Relaxed structures from a DFT study of the aqueous cleavage of the Si-H bond of Si(GeH3)(OH)2-H (a cluster model of SiGe) by F⁻; 3 further explicit waters

They can include metastable forms and fragments. Learned potentials proposed many of the starting structures.

The reactants' complex (1 F, 1 Ge, 12 H, 5 O and 1 Si atoms, charge -1, singlet), relaxed in B3LYP-D4 in a continuum of water:
20
pbc="F F F"
O -2.001 0.097 -0.478
Si -1.055 -0.954 -1.322
O 0.261 -0.255 -2.005
Ge -0.435 -2.834 0.037
H -1.9 -1.432 -2.444
F 1.944 1.01 -0.612
O -0.902 1.52 1.507
O 0.515 3.158 -0.243
O 1.514 0.184 1.814
H -1.611 0.593 0.298
H 0.948 0.226 -1.436
H -1.667 -3.458 0.734
H 0.203 -3.948 -0.826
H 0.585 -2.508 1.152
H -0.108 0.989 1.759
H -0.512 2.223 0.934
H 0.032 3.33 -1.064
H 1.095 2.37 -0.442
H 1.357 -0.771 1.756
H 1.737 0.461 0.88

The products' complex (1 F, 1 Ge, 12 H, 5 O and 1 Si atoms, charge -1, singlet), relaxed in B3LYP-D4 in a continuum of water:
20
pbc="F F F"
O 0.358 1.187 -1.828
Si 0.579 1.529 -0.229
O 1.332 0.422 0.613
Ge -1.496 2.208 0.742
H -1.696 -1.436 0.316
F 1.457 2.92 -0.315
O 1.841 -1.948 -0.382
O 0.121 -0.63 2.743
O 0.19 -1.447 -2.475
H 0.244 0.234 -2.083
H 1.698 -1.027 0.007
H -1.335 2.691 2.203
H -2.512 1.043 0.771
H -2.17 3.364 -0.036
H 2.772 -1.974 -0.646
H 0.791 -1.751 -1.744
H 0.57 -0.224 1.947
H -0.584 -1.175 2.364
H -1.481 -2.166 0.289
H -0.678 -1.819 -2.258

An intermediate (1 F, 1 Ge, 12 H, 5 O and 1 Si atoms, charge -1, singlet), relaxed in B3LYP-D4 in a continuum of water:
20
pbc="F F F"
O 0.931 0.732 -0.994
Si -0.63 0.138 -1.316
O -1.693 -0.317 -0.07
Ge 0.275 -2.174 -1.373
H -1.115 0.107 -2.726
F -1.249 1.809 -1.191
O 2.205 -0.191 1.265
O -0.333 0.158 2.406
O -0.82 2.798 1.416
H 0.982 1.701 -0.945
H -2.358 0.36 0.136
H 1.398 -2.411 -2.438
H 0.915 -2.755 -0.069
H -0.78 -3.266 -1.751
H 2.325 -1.145 1.141
H 1.817 0.118 0.411
H -0.846 -0.168 1.637
H 0.601 0.013 2.131
H -0.997 2.557 0.485
H -0.628 1.935 1.844

An intermediate (1 F, 1 Ge, 12 H, 5 O and 1 Si atoms, charge -1, singlet), relaxed in B3LYP-D4 in a continuum of water:
20
pbc="F F F"
O -1.473 0.776 -0.103
Si -0.1 1.599 0.249
O 0.641 1.029 1.573
Ge 1.296 1.723 -1.674
H 0.439 -1.249 2.074
F -0.537 3.13 0.609
O -0.92 -1.413 -1.93
O -2.017 -1.166 1.624
O 1.178 -2.07 -0.202
H -1.785 0.093 0.563
H 0.569 -0.004 1.807
H 2.307 2.881 -1.544
H 0.477 1.942 -2.962
H 2.093 0.412 -1.824
H -1.247 -0.615 -1.475
H -0.179 -1.705 -1.35
H -2.458 -0.886 2.441
H -1.048 -1.276 1.879
H 0.9 -1.764 0.711
H 1.863 -1.437 -0.468
